Relaxed crystal structures

W2N3 (P-31m), relaxed in r2SCAN:
{"group": "P-31m", "cell": {"a": 5.033, "c": 10.341}, "sites": [["W", "2c", "1/3", "2/3", 0], ["W", "6k", 0.3253, 0, 0.2575], ["N", "6k", 0.6648, 0, 0.1242], ["N", "6k", 0.6632, 0, 0.364]]}

BaW3N6 (P-62m), relaxed in r2SCAN:
{"group": "P-62m", "cell": {"a": 5.063, "c": 6.72}, "sites": [["Ba", "1a", 0, 0, 0], ["W", "3g", 0.3377, 0, 0.5], ["N", "6i", 0.6702, 0, 0.3231]]}

NaTaW2N4 (P63/mmc), relaxed in r2SCAN:
{"group": "P6_3/mmc", "cell": {"a": 2.908, "c": 23.165}, "sites": [["Na", "2a", 0, 0, 0], ["Ta", "2d", "1/3", "2/3", 0.75], ["W", "4f", "1/3", "2/3", 0.6262], ["N", "4f", "1/3", "2/3", 0.1874], ["N", "4f", "1/3", "2/3", 0.074]]}

KTa2W4N8 (Pmm2), relaxed in r2SCAN:
{"group": "Pmm2", "cell": {"a": 5.806, "b": 12.57, "c": 5.027}, "sites": [["K", "1a", 0, 0, 0.3], ["K", "1c", 0.5, 0, 0.7004], ["Ta", "1b", 0, 0.5, 0.3387], ["Ta", "1d", 0.5, 0.5, 0.3386], ["Ta", "2f", 0.2501, 0.5, 0.8387], ["W", "2g", 0, 0.271, 0.3385], ["W", "2h", 0.5, 0.2697, 0.3382], ["W", "4i", 0.2498, 0.2698, 0.8387], ["N", "2g", 0, 0.386, 0.005], ["N", "2h", 0.5, 0.3858, 0.0055], ["N", "4i", 0.2503, 0.3856, 0.5055], ["N", "2g", 0, 0.179, 0.0044], ["N", "2h", 0.5, 0.1784, 0.0052], ["N", "4i", 0.2494, 0.1777, 0.5046]]}

KW4N6 (Pmm2), relaxed in r2SCAN:
{"group": "Pmm2", "cell": {"a": 5.773, "b": 9.691, "c": 5.002}, "sites": [["K", "1a", 0, 0, 0.295], ["K", "1c", 0.5, 0, 0.6961], ["W", "2g", 0, 0.3522, 0.3326], ["W", "2h", 0.5, 0.3511, 0.3326], ["W", "4i", 0.25, 0.351, 0.8329], ["N", "1b", 0, 0.5, -0.0018], ["N", "1d", 0.5, 0.5, -0.0006], ["N", "2f", 0.2506, 0.5, 0.4994], ["N", "2g", 0, 0.2319, -0.0011], ["N", "2h", 0.5, 0.2314, 0.0004], ["N", "4i", 0.2492, 0.2305, 0.4994]]}

NaW3C2N2 (P63/mmc), relaxed in r2SCAN:
{"group": "P6_3/mmc", "cell": {"a": 2.924, "c": 23.015}, "sites": [["Na", "2a", 0, 0, 0], ["W", "2d", "1/3", "2/3", 0.75], ["W", "4f", "1/3", "2/3", 0.6264], ["C", "4f", "1/3", "2/3", 0.1894], ["N", "4f", "1/3", "2/3", 0.0744]]}

W3ZnC2N2 (P63/mmc), relaxed in r2SCAN:
{"group": "P6_3/mmc", "cell": {"a": 2.913, "c": 22.049}, "sites": [["Zn", "2a", 0, 0, 0], ["W", "2d", "1/3", "2/3", 0.75], ["W", "4f", "1/3", "2/3", 0.6223], ["C", "4f", "1/3", "2/3", 0.1856], ["N", "4f", "1/3", "2/3", 0.0631]]}

NaW3C2N2 (R3m), relaxed in r2SCAN:
{"group": "R3m", "cell": {"a": 2.922, "c": 34.788}, "sites": [["Na", "3a", 0, 0, 0.5005], ["W", "3a", 0, 0, 0.3322], ["W", "3a", 0, 0, 0.4139], ["W", "3a", 0, 0, 0.2504], ["C", "3a", 0, 0, 0.0389], ["C", "3a", 0, 0, 0.9587], ["N", "3a", 0, 0, 0.1152], ["N", "3a", 0, 0, 0.8825]]}

NaW3C2N2 (P-3m1), relaxed in r2SCAN:
{"group": "P-3m1", "cell": {"a": 2.974, "c": 11.148}, "sites": [["Na", "1a", 0, 0, 0], ["W", "1b", 0, 0, 0.5], ["W", "2d", "1/3", "2/3", 0.7391], ["C", "2d", "1/3", "2/3", 0.3818], ["N", "2d", "1/3", "2/3", 0.1532]]}

NaW3CN3 (P-3m1), relaxed in r2SCAN:
{"group": "P-3m1", "cell": {"a": 2.904, "c": 23.055}, "sites": [["Na", "1a", 0, 0, 0], ["Na", "1b", 0, 0, 0.5], ["W", "2d", "1/3", "2/3", 0.1266], ["W", "2d", "1/3", "2/3", 0.2495], ["W", "2d", "1/3", "2/3", 0.3732], ["C", "2d", "1/3", "2/3", 0.8091], ["N", "2d", "1/3", "2/3", 0.5744], ["N", "2d", "1/3", "2/3", 0.6882], ["N", "2d", "1/3", "2/3", 0.9258]]}

Na2TaW5N8 (P-6m2), relaxed in r2SCAN:
{"group": "P-6m2", "cell": {"a": 2.903, "c": 23.107}, "sites": [["Na", "2g", 0, 0, 0.2498], ["Ta", "1c", "1/3", "2/3", 0], ["W", "2h", "1/3", "2/3", 0.1241], ["W", "2i", "2/3", "1/3", 0.3774], ["W", "1f", "2/3", "1/3", 0.5], ["N", "2i", "2/3", "1/3", 0.0628], ["N", "2i", "2/3", "1/3", 0.1767], ["N", "2h", "1/3", "2/3", 0.3254], ["N", "2h", "1/3", "2/3", 0.4402]]}

Na2TaW5N8 (Pmmn), relaxed in r2SCAN:
{"group": "Pmmn", "origin": 2, "cell": {"a": 2.901, "b": 23.114, "c": 5.024}, "sites": [["Na", "4e", 0.25, -0.0001, 0.2496], ["Ta", "2a", 0.25, 0.25, 0.5838], ["W", "2b", 0.25, 0.75, 0.9152], ["W", "4e", 0.25, 0.1266, 0.583], ["W", "4e", 0.25, 0.8732, 0.9157], ["N", "4e", 0.25, 0.189, 0.9185], ["N", "4e", 0.25, 0.8112, 0.584], ["N", "4e", 0.25, 0.0745, 0.9175], ["N", "4e", 0.25, 0.9259, 0.5841]]}

Na2TaW5N8 (P3m1), relaxed in r2SCAN:
{"group": "P3m1", "cell": {"a": 2.903, "c": 23.099}, "sites": [["Na", "1a", 0, 0, 0], ["Na", "1a", 0, 0, 0.3757], ["Ta", "1c", "2/3", "1/3", 0.6266], ["W", "1b", "1/3", "2/3", 0.1261], ["W", "1b", "1/3", "2/3", 0.2492], ["W", "1c", "2/3", "1/3", 0.5027], ["W", "1c", "2/3", "1/3", 0.7504], ["W", "1c", "2/3", "1/3", 0.873], ["N", "1c", "2/3", "1/3", 0.0735], ["N", "1c", "2/3", "1/3", 0.1876], ["N", "1c", "2/3", "1/3", 0.3017], ["N", "1b", "1/3", "2/3", 0.4503], ["N", "1b", "1/3", "2/3", 0.5646], ["N", "1b", "1/3", "2/3", 0.6907], ["N", "1b", "1/3", "2/3", 0.8108], ["N", "1b", "1/3", "2/3", 0.9249]]}

Na2TaW5N8 (P63/mmc), relaxed in r2SCAN:
{"group": "P6_3/mmc", "cell": {"a": 2.893, "c": 46.373}, "sites": [["Na", "4f", "1/3", "2/3", 0.875], ["Ta", "2c", "1/3", "2/3", 0.25], ["W", "2a", 0, 0, 0], ["W", "4e", 0, 0, 0.0616], ["W", "4f", "1/3", "2/3", 0.1881], ["N", "4f", "1/3", "2/3", 0.0317], ["N", "4f", "1/3", "2/3", 0.0878], ["N", "4e", 0, 0, 0.1619], ["N", "4e", 0, 0, 0.2187]]}
